Relaxed surfaces of Mn4Co11Ge5 (R-3m)

Miller indices refer to the conventional cell with roughly a = 4.1 Å, c = 49.5 Å. A slab's termination, or an adsorbate's site, needn't be the most stable one. Unless it was free, the lattice is the bulk crystal's, which may come from another functional.

A (11-20) slab with N added as an adsorbate (55 Co, 25 Ge, 20 Mn and 1 N atoms, net moment 137.9 μB), relaxed in r2SCAN with the first 60 atoms held:
101
Lattice="6.9691 0 0 2.323 16.4332 0 0 0 22.3273" pbc="T T F"
Ge 2.343 1.645 5.81
Mn 4.633 3.301 5.835
Mn 4.659 13.132 5.835
Ge 6.949 14.788 5.81
Co 7.02 2.382 5.892
Co 2.252 4.074 5.893
Ge 6.947 4.905 5.899
Co 4.688 5.806 5.922
Mn 2.331 6.575 5.866
Co 6.929 7.351 5.888
Ge 4.646 8.217 5.892
Co 2.363 9.082 5.888
Mn 6.961 9.859 5.866
Co 4.604 10.627 5.922
Ge 2.345 11.528 5.899
Co 7.04 12.36 5.893
Co 2.273 14.051 5.892
Co 0 0 5.971
Co 4.64 0.775 6.002
Co 4.653 15.658 6.002
Co 3.485 0 7.909
Co 1.174 0.787 7.94
Ge 5.818 1.707 7.881
Co 3.485 2.417 7.891
Mn 1.161 3.286 7.906
Co 5.797 4.123 7.908
Ge 3.473 4.93 7.866
Co 1.153 5.751 7.903
Mn 5.808 6.584 7.918
Co 3.484 7.392 7.914
Ge 1.162 8.217 7.867
Co 5.808 9.042 7.914
Mn 3.484 9.849 7.918
Co 8.139 10.682 7.903
Ge 5.819 11.503 7.866
Co 3.495 12.31 7.908
Mn 8.131 13.147 7.906
Co 5.807 14.017 7.891
Ge 3.474 14.727 7.881
Co 8.118 15.646 7.94
Co 0 0 9.914
Co 4.669 0.776 9.914
Ge 2.346 1.714 9.914
Co 6.967 2.404 9.914
Mn 4.642 3.29 9.914
Co 2.326 4.124 9.914
Ge 6.967 4.939 9.914
Co 4.636 5.748 9.914
Mn 2.319 6.576 9.914
Co 6.978 7.404 9.914
Ge 4.646 8.217 9.914
Co 2.314 9.029 9.914
Mn 6.973 9.858 9.914
Co 4.657 10.685 9.914
Ge 2.326 11.494 9.914
Co 6.966 12.309 9.914
Mn 4.65 13.143 9.914
Co 2.326 14.029 9.914
Ge 6.946 14.719 9.914
Co 4.623 15.657 9.914
Co 3.486 0.002 11.921
Co 1.171 0.792 11.889
Ge 5.809 1.7 11.945
Co 3.476 2.421 11.936
Mn 1.154 3.302 11.931
Co 5.78 4.115 11.914
Mn 5.754 6.564 11.903
Co 3.445 7.412 11.95
Ge 1.162 8.218 11.856
Co 5.846 9.021 11.949
Mn 3.536 9.87 11.903
Co 3.513 12.318 11.914
Mn 8.139 13.131 11.93
Co 5.816 14.013 11.936
Ge 3.482 14.732 11.945
Co 8.121 15.64 11.89
Ge 3.441 4.937 11.969
Co 1.126 5.789 11.971
Co 8.166 10.645 11.971
Ge 5.852 11.497 11.968
Co 4.63 0.772 13.835
Co 4.658 15.663 13.829
Co 6.968 0.003 13.857
Co 7 2.389 13.931
Ge 6.897 4.872 13.936
Co 4.611 5.792 13.904
Co 4.681 10.645 13.902
Ge 2.399 11.561 13.939
Co 2.289 14.047 13.931
Ge 2.325 1.653 14.018
Mn 4.618 3.296 13.991
Co 2.242 4.102 13.972
Co 6.794 7.253 13.968
Ge 4.646 8.22 13.971
Co 2.496 9.179 13.971
Co 7.054 12.329 13.968
Mn 4.676 13.137 13.993
Ge 6.962 14.779 14.013
Mn 2.276 6.646 14.069
Mn 7.016 9.789 14.068
N 8.127 8.215 14.64

A (11-20) slab with O added as an adsorbate (55 Co, 25 Ge, 20 Mn and 1 O atoms, net moment 139.2 μB), relaxed in r2SCAN with the first 60 atoms held:
101
Lattice="6.9691 0 0 2.323 16.4332 0 0 0 22.3273" pbc="T T F"
Ge 2.343 1.645 5.81
Mn 4.633 3.301 5.835
Mn 4.659 13.132 5.835
Ge 6.949 14.788 5.81
Co 7.02 2.382 5.892
Co 2.252 4.074 5.893
Ge 6.947 4.905 5.899
Co 4.688 5.806 5.922
Mn 2.331 6.575 5.866
Co 6.929 7.351 5.888
Ge 4.646 8.217 5.892
Co 2.363 9.082 5.888
Mn 6.961 9.859 5.866
Co 4.604 10.627 5.922
Ge 2.345 11.528 5.899
Co 7.04 12.36 5.893
Co 2.273 14.051 5.892
Co 0 0 5.971
Co 4.64 0.775 6.002
Co 4.653 15.658 6.002
Co 3.485 0 7.909
Co 1.174 0.787 7.94
Ge 5.818 1.707 7.881
Co 3.485 2.417 7.891
Mn 1.161 3.286 7.906
Co 5.797 4.123 7.908
Ge 3.473 4.93 7.866
Co 1.153 5.751 7.903
Mn 5.808 6.584 7.918
Co 3.484 7.392 7.914
Ge 1.162 8.217 7.867
Co 5.808 9.042 7.914
Mn 3.484 9.849 7.918
Co 8.139 10.682 7.903
Ge 5.819 11.503 7.866
Co 3.495 12.31 7.908
Mn 8.131 13.147 7.906
Co 5.807 14.017 7.891
Ge 3.474 14.727 7.881
Co 8.118 15.646 7.94
Co 0 0 9.914
Co 4.669 0.776 9.914
Ge 2.346 1.714 9.914
Co 6.967 2.404 9.914
Mn 4.642 3.29 9.914
Co 2.326 4.124 9.914
Ge 6.967 4.939 9.914
Co 4.636 5.748 9.914
Mn 2.319 6.576 9.914
Co 6.978 7.404 9.914
Ge 4.646 8.217 9.914
Co 2.314 9.029 9.914
Mn 6.973 9.858 9.914
Co 4.657 10.685 9.914
Ge 2.326 11.494 9.914
Co 6.966 12.309 9.914
Mn 4.65 13.143 9.914
Co 2.326 14.029 9.914
Ge 6.946 14.719 9.914
Co 4.623 15.657 9.914
Co 3.485 0.001 11.918
Co 1.171 0.792 11.887
Ge 5.809 1.7 11.944
Co 3.477 2.422 11.936
Mn 1.153 3.297 11.925
Co 5.779 4.118 11.912
Mn 5.78 6.575 11.911
Co 3.456 7.4 11.931
Ge 1.162 8.217 11.879
Co 5.836 9.033 11.931
Mn 3.512 9.858 11.911
Co 3.514 12.314 11.912
Mn 8.14 13.136 11.925
Co 5.815 14.012 11.936
Ge 3.482 14.732 11.944
Co 8.121 15.641 11.888
Ge 3.443 4.941 11.971
Co 1.137 5.775 11.953
Co 8.155 10.659 11.954
Ge 5.849 11.493 11.97
Co 4.631 0.769 13.828
Co 4.658 15.665 13.824
Co 6.968 0.002 13.855
Co 7.003 2.38 13.931
Ge 6.903 4.872 13.92
Co 4.63 5.801 13.897
Ge 4.646 8.221 13.922
Co 4.661 10.637 13.894
Ge 2.394 11.56 13.926
Co 7.061 12.33 13.948
Co 2.288 14.055 13.931
Ge 2.332 1.658 14.017
Mn 4.614 3.296 13.993
Co 2.235 4.099 13.952
Co 6.828 7.27 13.959
Co 2.462 9.16 13.96
Mn 4.679 13.137 13.995
Ge 6.957 14.773 14.013
Mn 2.282 6.642 14.091
Mn 7.009 9.791 14.091
O 8.13 8.216 14.938

A (11-20) slab (55 Co, 25 Ge and 20 Mn atoms, net moment 139.3 μB), relaxed in r2SCAN with the first 60 atoms held:
100
Lattice="6.9691 0 0 2.323 16.4332 0 0 0 22.3273" pbc="T T F"
Ge 2.343 1.645 5.81
Mn 4.633 3.301 5.835
Mn 4.659 13.132 5.835
Ge 6.949 14.788 5.81
Co 7.02 2.382 5.892
Co 2.252 4.074 5.893
Ge 6.947 4.905 5.899
Co 4.688 5.806 5.922
Mn 2.331 6.575 5.866
Co 6.929 7.351 5.888
Ge 4.646 8.217 5.892
Co 2.363 9.082 5.888
Mn 6.961 9.859 5.866
Co 4.604 10.627 5.922
Ge 2.345 11.528 5.899
Co 7.04 12.36 5.893
Co 2.273 14.051 5.892
Co 0 0 5.971
Co 4.64 0.775 6.002
Co 4.653 15.658 6.002
Co 3.485 0 7.909
Co 1.174 0.787 7.94
Ge 5.818 1.707 7.881
Co 3.485 2.417 7.891
Mn 1.161 3.286 7.906
Co 5.797 4.123 7.908
Ge 3.473 4.93 7.866
Co 1.153 5.751 7.903
Mn 5.808 6.584 7.918
Co 3.484 7.392 7.914
Ge 1.162 8.217 7.867
Co 5.808 9.042 7.914
Mn 3.484 9.849 7.918
Co 8.139 10.682 7.903
Ge 5.819 11.503 7.866
Co 3.495 12.31 7.908
Mn 8.131 13.147 7.906
Co 5.807 14.017 7.891
Ge 3.474 14.727 7.881
Co 8.118 15.646 7.94
Co 0 0 9.914
Co 4.669 0.776 9.914
Ge 2.346 1.714 9.914
Co 6.967 2.404 9.914
Mn 4.642 3.29 9.914
Co 2.326 4.124 9.914
Ge 6.967 4.939 9.914
Co 4.636 5.748 9.914
Mn 2.319 6.576 9.914
Co 6.978 7.404 9.914
Ge 4.646 8.217 9.914
Co 2.314 9.029 9.914
Mn 6.973 9.858 9.914
Co 4.657 10.685 9.914
Ge 2.326 11.494 9.914
Co 6.966 12.309 9.914
Mn 4.65 13.143 9.914
Co 2.326 14.029 9.914
Ge 6.946 14.719 9.914
Co 4.623 15.657 9.914
Co 3.485 0.001 11.919
Co 1.174 0.786 11.885
Ge 5.818 1.705 11.947
Co 3.485 2.418 11.935
Mn 1.161 3.286 11.922
Co 5.798 4.121 11.919
Co 1.154 5.75 11.923
Mn 5.808 6.583 11.91
Co 3.484 7.392 11.913
Co 5.808 9.041 11.913
Mn 3.483 9.85 11.909
Co 8.138 10.683 11.924
Co 3.495 12.311 11.919
Mn 8.131 13.147 11.922
Co 5.807 14.016 11.935
Ge 3.474 14.727 11.947
Co 8.118 15.647 11.885
Ge 3.474 4.93 11.963
Ge 1.161 8.217 11.962
Ge 5.819 11.503 11.963
Co 4.638 0.775 13.829
Co 4.652 15.658 13.826
Co 6.969 0.001 13.852
Co 7.018 2.384 13.938
Co 2.254 4.071 13.938
Ge 6.949 4.905 13.927
Co 4.69 5.806 13.908
Co 6.928 7.349 13.94
Ge 4.645 8.219 13.935
Co 2.363 9.083 13.941
Co 4.602 10.631 13.905
Ge 2.346 11.528 13.931
Co 7.041 12.36 13.935
Co 2.273 14.05 13.938
Ge 2.34 1.644 14.014
Mn 4.633 3.301 13.991
Mn 2.331 6.574 13.961
Mn 6.961 9.859 13.962
Mn 4.659 13.132 13.992
Ge 6.95 14.788 14.011
